Relaxed structures from a DFT study of Fe on B's site at the intrinsic stacking fault on (111) in BN (F-43m)

They can include metastable forms and reference structures, such as a clean host or a free molecule. Learned potentials proposed many of the starting structures, and made any amorphous part.

A guest at one site (B131FeN132, net moment 5 μB), relaxed in r2SCAN:
264
Lattice="7.6573 -4.4209 0 0 8.8419 0 0 0 22.9619" pbc="T T T"
N 3.83 -2.211 1.55
N 0 -0.001 1.55
N 2.553 -0.001 1.55
N 5.106 -0.001 1.55
N 1.277 2.21 1.55
N 6.381 2.21 1.55
N 0 4.421 1.55
N 2.553 4.421 1.55
N 5.105 4.42 1.55
N 6.382 -2.211 1.55
N 3.829 2.21 1.55
N 1.277 6.631 1.55
B 5.106 -2.948 2.069
B 1.277 -0.737 2.069
B 3.829 -0.738 2.069
B 6.382 -0.738 2.069
B 0.001 1.473 2.069
B 2.553 1.473 2.069
B 5.105 1.473 2.069
B 1.277 3.684 2.069
B 3.829 3.683 2.069
B 6.381 3.683 2.069
B 0 5.894 2.069
B 2.553 5.894 2.069
N 5.106 -2.948 3.629
N 1.277 -0.737 3.629
N 3.829 -0.738 3.629
N 6.382 -0.738 3.629
N 0.001 1.473 3.629
N 2.553 1.473 3.629
N 5.105 1.473 3.629
N 1.277 3.684 3.629
N 3.829 3.683 3.629
N 6.381 3.683 3.629
N 0 5.894 3.629
N 2.553 5.894 3.629
B 6.382 -3.685 4.148
B 2.553 -1.474 4.148
B 5.106 -1.474 4.148
B 1.277 0.736 4.149
B 3.829 0.736 4.148
B 6.382 0.736 4.148
B 0.001 2.946 4.148
B 2.553 2.946 4.148
B 5.105 2.946 4.148
B 1.277 5.157 4.148
B 3.829 5.157 4.148
B 0.001 7.368 4.148
N 6.382 -3.685 5.709
N 2.553 -1.474 5.709
N 5.106 -1.475 5.708
N 1.277 0.736 5.709
N 3.829 0.736 5.709
N 6.382 0.736 5.708
N 0.001 2.946 5.709
N 2.553 2.946 5.709
N 5.105 2.946 5.708
N 1.277 5.157 5.708
N 3.829 5.157 5.708
N 0.001 7.368 5.709
B 3.829 -2.211 6.227
B 6.382 -2.211 6.228
B 0.001 -0.001 6.228
B 2.553 -0.001 6.228
B 5.105 -0.001 6.227
B 1.277 2.209 6.228
B 3.829 2.21 6.228
B 6.382 2.21 6.227
B 0 4.42 6.227
B 2.553 4.42 6.227
B 5.105 4.42 6.227
B 1.277 6.631 6.228
N 3.829 -2.211 7.786
N 6.382 -2.211 7.789
N 0.001 -0.001 7.79
N 2.553 -0.001 7.79
N 5.105 0 7.786
N 1.277 2.209 7.79
N 3.829 2.21 7.789
N 6.382 2.21 7.786
N 0 4.42 7.786
N 2.553 4.42 7.786
N 5.105 4.42 7.786
N 1.277 6.631 7.789
B 5.105 -2.947 8.306
B 1.277 -0.737 8.31
B 3.83 -0.738 8.306
B 6.381 -0.737 8.306
B 0.001 1.472 8.31
B 2.552 1.472 8.31
B 5.106 1.473 8.306
B 1.277 3.684 8.306
B 3.83 3.684 8.306
B 6.381 3.683 8.306
B 0.001 5.893 8.306
B 2.553 5.893 8.306
N 5.104 -2.947 9.865
N 1.277 -0.738 9.873
N 3.831 -0.739 9.864
N 6.38 -0.736 9.865
N 0 1.473 9.873
N 2.553 1.473 9.873
N 5.107 1.474 9.865
N 1.277 3.686 9.864
N 3.831 3.685 9.865
N 6.379 3.682 9.864
N 0 5.892 9.865
N 2.553 5.892 9.865
B 5.106 -1.475 10.391
B 1.277 0.736 10.404
B 3.835 0.734 10.387
B 6.382 0.736 10.389
B 5.105 2.946 10.391
B 7.653 2.942 10.387
B -0.001 2.953 10.387
B 2.554 2.953 10.387
B 1.277 5.157 10.391
B 3.829 5.157 10.389
B 6.375 5.155 10.387
B 2.558 7.363 10.387
N 5.104 -1.474 11.969
N 7.652 -1.459 11.953
N 1.277 0.736 11.997
N 3.846 0.733 11.953
N 6.382 0.736 11.964
N 5.107 2.947 11.969
N 7.647 2.934 11.953
N 2.559 2.962 11.953
N 1.277 5.156 11.969
N 3.829 5.157 11.964
N 6.365 5.154 11.953
N 2.563 7.355 11.953
B 7.608 -2.919 12.475
B 3.829 -0.737 12.493
B 6.373 -0.727 12.497
B 2.603 1.502 12.475
B 5.118 1.475 12.497
B 7.653 1.461 12.497
B 1.277 3.683 12.493
B 3.837 3.694 12.497
B 6.382 3.684 12.493
B 2.558 5.882 12.497
B 5.092 5.896 12.497
B 1.277 8.047 12.475
N 7.448 -2.827 13.993
N 2.763 1.594 13.993
N 1.277 7.862 13.993
N 3.821 -0.733 14.072
N 6.354 -0.706 14.081
N 7.644 1.434 14.081
N 5.146 1.481 14.081
N 1.277 3.674 14.072
N 3.856 3.715 14.081
N 6.389 3.688 14.072
N 2.567 5.855 14.081
N 5.065 5.902 14.081
B 5.092 -1.466 14.604
B 7.617 -1.441 14.596
Fe 1.277 0.736 14.591
B 6.382 0.736 14.609
B 3.878 0.754 14.596
B 7.649 2.895 14.596
B 2.593 2.98 14.596
B 5.119 2.954 14.604
B 1.277 5.141 14.604
B 3.829 5.157 14.609
B 6.332 5.175 14.596
B 2.562 7.316 14.596
N 6.379 -3.681 16.175
N 5.101 -1.472 16.172
N 7.653 -1.474 16.175
N 3.831 0.74 16.175
N 6.382 0.736 16.179
N 2.557 2.946 16.175
N 5.11 2.949 16.172
N 1.277 5.152 16.172
N 3.829 5.157 16.179
N 0.003 7.364 16.175
N 2.551 7.364 16.175
N 1.277 0.736 16.409
B 6.379 -2.209 16.697
B 2.564 -0.007 16.748
B 5.106 0 16.699
B 1.277 2.223 16.748
B 3.832 2.212 16.697
B 6.382 2.209 16.699
B -0.001 4.42 16.699
B 2.554 4.421 16.699
B 5.105 4.421 16.699
B 7.647 4.414 16.748
B 1.277 6.627 16.697
B 3.829 6.63 16.699
N 3.831 -2.212 18.266
N 6.381 -2.211 18.264
N 2.572 -0.012 18.3
N 5.107 -0.002 18.266
N 1.277 2.232 18.3
N 3.83 2.21 18.264
N 6.379 2.209 18.266
N 0.001 4.423 18.266
N 2.553 4.423 18.266
N 5.104 4.419 18.266
N 7.639 4.409 18.3
N 1.277 6.63 18.264
B 7.653 -2.945 18.8
B 3.838 -0.742 18.801
B 6.383 -0.737 18.785
B 2.557 1.476 18.8
B 5.105 1.472 18.785
B 1.277 3.693 18.801
B 3.828 3.684 18.785
B 6.373 3.679 18.801
B -0.001 5.895 18.785
B 2.554 5.895 18.785
B 5.105 5.893 18.785
B 1.277 8.099 18.8
N 6.383 -0.738 20.349
N 5.105 1.472 20.349
N 3.828 3.683 20.349
N 0 5.895 20.349
N 2.553 5.895 20.349
N 5.106 5.893 20.349
N 7.656 -2.947 20.356
N 3.835 -0.741 20.358
N 2.555 1.474 20.356
N 1.277 3.69 20.358
N 6.376 3.68 20.358
N 1.277 8.102 20.356
B 2.555 -1.476 20.873
B 5.108 -1.476 20.873
B 1.277 0.736 20.873
B 3.831 0.735 20.873
B 6.382 0.736 20.868
B 0 2.949 20.873
B 2.553 2.949 20.873
B 5.103 2.945 20.873
B 7.656 2.945 20.873
B 1.277 5.16 20.873
B 3.829 5.157 20.868
B 6.379 5.156 20.873
N 2.554 -1.475 22.433
N 5.107 -1.475 22.433
N 1.277 0.736 22.433
N 3.83 0.736 22.433
N 6.382 0.736 22.431
N 0 2.947 22.433
N 2.553 2.947 22.433
N 5.103 2.946 22.433
N 1.277 5.159 22.433
N 3.829 5.157 22.431
N 6.381 5.157 22.433
N 0 7.367 22.433
B 3.83 -2.212 22.951
B 6.382 -2.211 22.952
B 2.553 -0.001 22.952
B 5.106 -0.001 22.951
B 1.277 2.21 22.952
B 3.829 2.21 22.952
B 6.381 2.209 22.951
B 0.001 4.421 22.951
B 2.553 4.421 22.951
B 5.105 4.42 22.951
B 1.277 6.631 22.952
B 0 8.841 22.952

A guest at one site (B131FeN132, net moment 1 μB), relaxed in r2SCAN:
264
Lattice="7.6573 -4.4209 0 0 8.8419 0 0 0 22.9619" pbc="T T T"
N 3.833 -2.209 1.535
N 6.385 -2.208 1.536
N 0.006 0.003 1.532
N 2.557 0.002 1.536
N 5.108 0.002 1.533
N 1.28 2.213 1.536
N 3.833 2.212 1.535
N 6.386 2.213 1.534
N 0.003 4.423 1.535
N 2.556 4.422 1.533
N 5.11 4.423 1.534
N 1.28 6.633 1.536
B 5.109 -2.945 2.055
B 1.281 -0.734 2.054
B 3.833 -0.735 2.054
B 6.383 -0.734 2.053
B 0.005 1.476 2.054
B 2.557 1.476 2.056
B 5.11 1.476 2.053
B 1.28 3.687 2.054
B 3.833 3.687 2.053
B 6.39 3.689 2.05
B 0.004 5.897 2.055
B 2.557 5.894 2.053
N 5.111 -2.945 3.617
N 1.284 -0.735 3.615
N 3.834 -0.736 3.614
N 6.382 -0.732 3.612
N 0.006 1.478 3.615
N 2.558 1.477 3.617
N 5.112 1.478 3.612
N 1.28 3.687 3.614
N 3.836 3.688 3.612
N 6.395 3.692 3.606
N 0.006 5.898 3.617
N 2.558 5.892 3.612
B 6.391 -3.678 4.134
B 5.108 -1.471 4.136
B 7.655 -1.466 4.128
B 1.282 0.74 4.137
B 3.836 0.739 4.134
B 6.385 0.742 4.135
B 2.558 2.952 4.134
B 5.124 2.958 4.119
B 1.281 5.158 4.136
B 3.835 5.158 4.135
B 0.01 7.373 4.134
B 2.558 7.362 4.128
N 6.392 -3.675 5.7
N 5.106 -1.471 5.701
N 7.646 -1.46 5.68
N 1.281 0.739 5.702
N 3.839 0.739 5.695
N 6.385 0.744 5.7
N 2.56 2.955 5.695
N 5.14 2.967 5.659
N 1.279 5.157 5.701
N 3.837 5.157 5.7
N 0.014 7.373 5.7
N 2.559 7.352 5.68
B 6.379 -2.203 6.22
B 0.01 0.005 6.225
B 2.559 -0.024 6.202
B 5.107 0.004 6.221
B 7.655 0.008 6.219
B 1.259 2.228 6.202
B 3.874 2.236 6.179
B 6.399 2.22 6.213
B 2.558 4.42 6.221
B 5.123 4.431 6.213
B 1.282 6.625 6.22
B 3.834 6.625 6.219
N 2.553 -0.154 7.73
N 1.143 2.288 7.73
N 4.011 2.315 7.672
N 6.361 -2.201 7.793
N 0.009 0.005 7.792
N 5.103 0.005 7.788
N 7.643 0.018 7.792
N 6.418 2.22 7.788
N 2.556 4.417 7.788
N 5.132 4.447 7.788
N 1.275 6.609 7.793
N 3.837 6.609 7.792
B 5.109 -2.944 8.314
B 7.629 -2.936 8.313
B 3.836 -0.771 8.309
B 6.373 -0.731 8.316
B 5.148 1.491 8.292
B 1.25 3.707 8.309
B 3.866 3.713 8.292
B 6.395 3.692 8.315
B 0.005 5.896 8.314
B 2.554 5.884 8.316
B 1.272 8.075 8.313
Fe 2.602 1.502 8.366
N 7.649 -2.948 9.892
N 3.819 -0.742 9.889
N 6.372 -0.738 9.884
N 5.091 1.475 9.88
N 7.651 1.47 9.884
N 1.268 3.678 9.889
N 3.824 3.671 9.88
N 6.379 3.682 9.883
N 2.548 5.887 9.884
N 5.099 5.891 9.884
N 1.272 8.097 9.892
N 2.517 1.452 10.135
B 5.098 -1.478 10.413
B 7.649 -1.478 10.416
B 6.373 0.735 10.41
B 5.099 2.943 10.41
B 7.653 2.941 10.413
B 1.269 5.153 10.413
B 3.823 5.151 10.41
B 6.374 5.156 10.413
B 2.545 7.362 10.416
B 1.25 0.721 10.476
B 3.823 0.723 10.468
B 2.538 2.948 10.468
N 5.1 -1.48 11.991
N 7.652 -1.479 11.995
N 1.245 0.718 12.04
N 3.838 0.723 12.03
N 6.376 0.732 11.989
N 5.096 2.942 11.992
N 7.648 2.94 11.992
N 2.545 2.962 12.03
N 1.269 5.156 11.991
N 3.823 5.155 11.989
N 6.371 5.153 11.992
N 2.546 7.366 11.995
B 7.642 -2.954 12.537
B 3.827 -0.747 12.533
B 6.376 -0.742 12.519
B 2.542 1.467 12.546
B 5.105 1.468 12.532
B 7.65 1.47 12.518
B 1.267 3.687 12.533
B 3.824 3.686 12.532
B 6.372 3.679 12.519
B 2.546 5.892 12.519
B 5.098 5.89 12.518
B 1.263 8.095 12.537
N 7.647 -2.949 14.105
N 3.824 -0.744 14.103
N 6.375 -0.739 14.095
N 2.547 1.47 14.108
N 5.103 1.472 14.102
N 7.652 1.47 14.095
N 1.268 3.683 14.103
N 3.827 3.683 14.102
N 6.376 3.681 14.095
N 2.547 5.89 14.095
N 5.099 5.891 14.095
N 1.27 8.096 14.105
B 5.1 -1.478 14.62
B 7.649 -1.475 14.623
B 1.269 0.732 14.626
B 3.826 0.732 14.625
B 6.377 0.734 14.62
B 2.548 2.946 14.625
B 5.102 2.945 14.622
B 7.652 2.942 14.621
B 1.27 5.155 14.62
B 3.825 5.155 14.62
B 6.374 5.155 14.621
B 2.547 7.362 14.623
N 5.102 -1.477 16.18
N 7.653 -1.475 16.182
N 1.272 0.734 16.183
N 3.826 0.734 16.182
N 6.378 0.734 16.18
N 2.549 2.946 16.182
N 5.102 2.945 16.181
N 7.653 2.944 16.181
N 1.273 5.156 16.18
N 3.825 5.156 16.18
N 6.376 5.155 16.181
N 2.549 7.365 16.182
B 6.378 -2.213 16.7
B 2.549 -0.003 16.701
B 5.103 -0.003 16.7
B 7.654 -0.002 16.7
B 1.273 2.209 16.701
B 3.826 2.209 16.7
B 6.378 2.208 16.7
B 2.549 4.42 16.7
B 5.101 4.419 16.7
B 7.653 4.418 16.7
B 1.273 6.629 16.7
B 3.826 6.629 16.7
N 6.379 -2.212 18.26
N 2.551 -0.002 18.26
N 5.104 -0.002 18.26
N 7.656 -0.001 18.26
N 1.274 2.209 18.26
N 3.827 2.209 18.26
N 6.379 2.209 18.26
N 2.551 4.42 18.26
N 5.103 4.42 18.26
N 7.655 4.419 18.26
N 1.274 6.63 18.26
N 3.827 6.63 18.26
B 7.656 -2.948 18.779
B 3.828 -0.738 18.779
B 6.38 -0.738 18.779
B 2.551 1.473 18.779
B 5.104 1.472 18.779
B 7.656 1.473 18.779
B 1.275 3.683 18.779
B 3.827 3.683 18.779
B 6.38 3.683 18.779
B 2.551 5.894 18.779
B 5.104 5.893 18.779
B 1.275 8.104 18.779
N 5.105 -2.948 20.339
N 1.277 -0.737 20.339
N 3.829 -0.737 20.339
N 6.381 -0.737 20.339
N 0 1.473 20.339
N 2.553 1.473 20.338
N 5.105 1.473 20.339
N 1.277 3.684 20.339
N 3.829 3.684 20.339
N 6.381 3.684 20.339
N 0 5.894 20.339
N 2.553 5.894 20.339
B 6.382 -3.684 20.858
B 2.553 -1.474 20.858
B 5.106 -1.474 20.858
B 1.277 0.737 20.858
B 3.829 0.737 20.858
B 6.382 0.737 20.858
B 0.001 2.947 20.858
B 2.553 2.947 20.858
B 5.106 2.947 20.858
B 1.277 5.158 20.858
B 3.829 5.158 20.858
B 0.001 7.368 20.858
N 6.384 -3.683 22.418
N 2.555 -1.473 22.418
N 5.107 -1.473 22.418
N 1.279 0.738 22.417
N 3.831 0.738 22.418
N 6.383 0.738 22.418
N 0.002 2.948 22.418
N 2.555 2.948 22.418
N 5.107 2.948 22.418
N 1.278 5.159 22.418
N 3.831 5.159 22.418
N 0.003 7.369 22.418
B 3.831 -2.21 22.937
B 6.384 -2.209 22.937
B 0.004 0.002 22.936
B 2.555 0.001 22.937
B 5.107 0.001 22.936
B 1.279 2.212 22.937
B 3.831 2.212 22.937
B 6.384 2.212 22.937
B 0.002 4.422 22.937
B 2.555 4.422 22.936
B 5.108 4.422 22.937
B 1.279 6.632 22.937

A guest at one site (B131FeN132, net moment 5 μB), relaxed in r2SCAN:
264
Lattice="7.6573 -4.4209 0 0 8.8419 0 0 0 22.9619" pbc="T T T"
N 3.825 -2.208 1.549
N 3.833 2.213 1.549
N 0.001 4.417 1.549
N 6.377 -2.211 1.551
N 2.554 0.004 1.551
N 5.105 0 1.551
N 1.281 2.21 1.551
N 6.384 2.207 1.551
N 2.553 4.421 1.551
N 5.104 4.425 1.551
N 1.274 6.628 1.551
N 0.001 0 1.799
B 5.103 -2.946 2.073
B 1.289 -0.744 2.127
B 3.83 -0.736 2.074
B 6.38 -0.736 2.074
B 0.001 1.488 2.127
B 2.556 1.475 2.073
B 5.106 1.473 2.074
B 1.278 3.685 2.074
B 3.828 3.685 2.074
B 6.369 3.677 2.127
B 0.001 5.891 2.073
B 2.553 5.894 2.074
N 5.105 -2.947 3.64
N 3.831 -0.738 3.641
N 6.382 -0.734 3.641
N 2.553 1.474 3.64
N 5.103 1.473 3.641
N 1.277 3.687 3.641
N 3.827 3.683 3.641
N 0.001 5.894 3.64
N 2.555 5.894 3.641
N 1.297 -0.748 3.678
N 0.001 1.497 3.678
N 6.361 3.673 3.678
B 6.377 -3.681 4.177
B 2.562 -1.479 4.177
B 5.107 -1.473 4.16
B 1.282 0.74 4.177
B 3.829 0.735 4.16
B 6.38 0.738 4.16
B 2.552 2.948 4.16
B 5.096 2.942 4.177
B 0.001 2.958 4.177
B 1.278 5.159 4.16
B 3.829 5.156 4.16
B 0.001 7.363 4.177
N 6.38 -3.683 5.733
N 2.559 -1.477 5.734
N 5.107 -1.474 5.724
N 1.279 0.738 5.733
N 3.829 0.736 5.724
N 6.381 0.738 5.724
N 2.552 2.947 5.724
N 5.099 2.944 5.734
N 0.001 2.955 5.734
N 1.277 5.159 5.724
N 3.83 5.157 5.724
N 0.001 7.366 5.733
B 3.832 -2.212 6.248
B 6.381 -2.208 6.249
B 0.001 0 6.249
B 2.555 -0.001 6.249
B 5.105 0 6.244
B 1.277 2.213 6.249
B 3.826 2.209 6.248
B 6.379 2.209 6.249
B 0.001 4.424 6.248
B 2.553 4.421 6.244
B 5.103 4.42 6.249
B 1.279 6.63 6.249
N 3.831 -2.212 7.808
N 6.382 -2.209 7.808
N 0.001 0 7.808
N 2.554 0 7.808
N 5.105 0 7.806
N 1.277 2.211 7.808
N 3.827 2.209 7.808
N 6.381 2.21 7.808
N 0.001 4.423 7.808
N 2.553 4.421 7.806
N 5.105 4.421 7.808
N 1.278 6.631 7.808
B 5.106 -2.947 8.327
B 1.277 -0.737 8.326
B 3.83 -0.737 8.326
B 6.382 -0.736 8.326
B 0.001 1.474 8.326
B 2.553 1.474 8.327
B 5.105 1.473 8.326
B 1.277 3.685 8.326
B 3.828 3.684 8.326
B 6.381 3.684 8.326
B 0.001 5.895 8.327
B 2.554 5.894 8.326
N 5.106 -2.947 9.886
N 1.277 -0.737 9.886
N 3.83 -0.737 9.886
N 6.382 -0.736 9.886
N 0.001 1.474 9.886
N 2.553 1.474 9.886
N 5.105 1.473 9.886
N 1.277 3.685 9.886
N 3.829 3.684 9.886
N 6.381 3.684 9.886
N 0.001 5.895 9.886
N 2.553 5.894 9.886
B 6.382 -3.684 10.41
B 2.553 -1.474 10.409
B 5.106 -1.474 10.41
B 1.277 0.737 10.41
B 3.829 0.737 10.41
B 6.382 0.737 10.41
B 0.001 2.948 10.409
B 2.553 2.947 10.41
B 5.105 2.947 10.409
B 1.277 5.158 10.41
B 3.829 5.158 10.41
B 0.001 7.368 10.41
N 6.382 -3.684 11.981
N 2.553 -1.474 11.981
N 5.105 -1.474 11.981
N 1.277 0.737 11.981
N 3.829 0.737 11.981
N 6.382 0.737 11.981
N 0.001 2.947 11.981
N 2.553 2.947 11.981
N 5.105 2.947 11.981
N 1.277 5.158 11.981
N 3.829 5.158 11.981
N 0.001 7.368 11.981
B 5.105 -2.947 12.508
B 1.277 -0.737 12.508
B 3.829 -0.737 12.508
B 6.382 -0.737 12.508
B 0.001 1.474 12.508
B 2.553 1.474 12.508
B 5.105 1.474 12.508
B 1.277 3.684 12.508
B 3.829 3.684 12.508
B 6.382 3.684 12.508
B 0.001 5.895 12.508
B 2.553 5.895 12.508
N 5.105 -2.947 14.08
N 1.276 -0.737 14.079
N 3.829 -0.737 14.079
N 6.382 -0.737 14.079
N 0.001 1.473 14.079
N 2.553 1.474 14.08
N 5.106 1.474 14.079
N 1.277 3.684 14.079
N 3.829 3.684 14.079
N 6.382 3.684 14.079
N 0.001 5.895 14.08
N 2.553 5.895 14.079
B 6.382 -3.684 14.602
B 2.552 -1.473 14.601
B 5.105 -1.473 14.602
B 1.277 0.737 14.602
B 3.829 0.737 14.602
B 6.381 0.737 14.602
B 0.001 2.947 14.601
B 2.553 2.948 14.602
B 5.106 2.948 14.601
B 1.277 5.158 14.602
B 3.829 5.158 14.602
B 0.001 7.369 14.602
N 6.382 -3.684 16.161
N 2.552 -1.473 16.158
N 5.105 -1.473 16.161
N 1.276 0.737 16.161
N 3.83 0.737 16.161
N 6.382 0.736 16.161
N 0.001 2.946 16.158
N 2.554 2.948 16.161
N 5.107 2.948 16.158
N 1.277 5.157 16.161
N 3.829 5.158 16.161
N 0.001 7.369 16.161
B 3.826 -2.208 16.677
B 6.382 -2.211 16.679
B 0.001 0 16.681
B 2.553 0 16.679
B 5.105 0 16.681
B 1.277 2.21 16.679
B 3.832 2.212 16.677
B 6.382 2.211 16.679
B 0.001 4.417 16.677
B 2.553 4.421 16.681
B 5.106 4.421 16.679
B 1.277 6.632 16.679
N 3.822 -2.206 18.235
N 6.38 -2.211 18.239
N 0.001 0 18.244
N 2.553 0.002 18.239
N 5.105 0 18.243
N 1.278 2.21 18.239
N 3.836 2.215 18.235
N 6.383 2.209 18.239
N 0.001 4.413 18.235
N 2.553 4.421 18.243
N 5.105 4.423 18.239
N 1.276 6.63 18.239
B 5.094 -2.941 18.749
B 2.564 1.48 18.749
B 0.001 5.881 18.749
B 1.277 -0.737 18.762
B 3.826 -0.734 18.76
B 6.381 -0.741 18.76
B 0.001 1.474 18.762
B 5.109 1.475 18.76
B 1.278 3.68 18.76
B 3.832 3.687 18.76
B 6.381 3.684 18.762
B 2.549 5.896 18.76
N 5.08 -2.933 20.295
N 1.279 -0.738 20.327
N 3.825 -0.731 20.325
N 6.378 -0.743 20.325
N 0.001 1.477 20.327
N 2.578 1.488 20.295
N 5.113 1.474 20.325
N 1.28 3.678 20.325
N 3.833 3.69 20.325
N 6.379 3.683 20.327
N 0.001 5.866 20.295
N 2.546 5.895 20.325
B 6.343 -3.662 20.82
B 2.55 -1.472 20.849
B 5.094 -1.466 20.843
B 3.842 0.743 20.843
B 6.381 0.723 20.843
B 1.315 0.759 20.82
B 0.001 2.944 20.849
B 5.108 2.949 20.849
B 2.565 2.955 20.843
B 1.277 5.144 20.843
B 3.817 5.164 20.843
B 0.001 7.324 20.82
N 6.186 -3.571 22.335
N 1.472 0.85 22.336
N 0.001 7.143 22.336
N 2.547 -1.47 22.415
N 5.079 -1.446 22.417
N 3.866 0.747 22.417
N 6.372 0.7 22.417
N 0.001 2.94 22.415
N 2.58 2.974 22.417
N 5.112 2.951 22.415
N 1.287 5.121 22.417
N 3.792 5.167 22.417
B 3.816 -2.203 22.941
B 6.343 -2.179 22.931
B 2.6 0.018 22.931
B 5.105 0 22.94
B 1.316 2.242 22.931
B 3.843 2.218 22.941
B 6.374 2.161 22.931
B 0.001 4.406 22.941
B 2.553 4.421 22.94
B 5.059 4.439 22.931
B 1.285 6.582 22.931
Fe 0 0 22.953
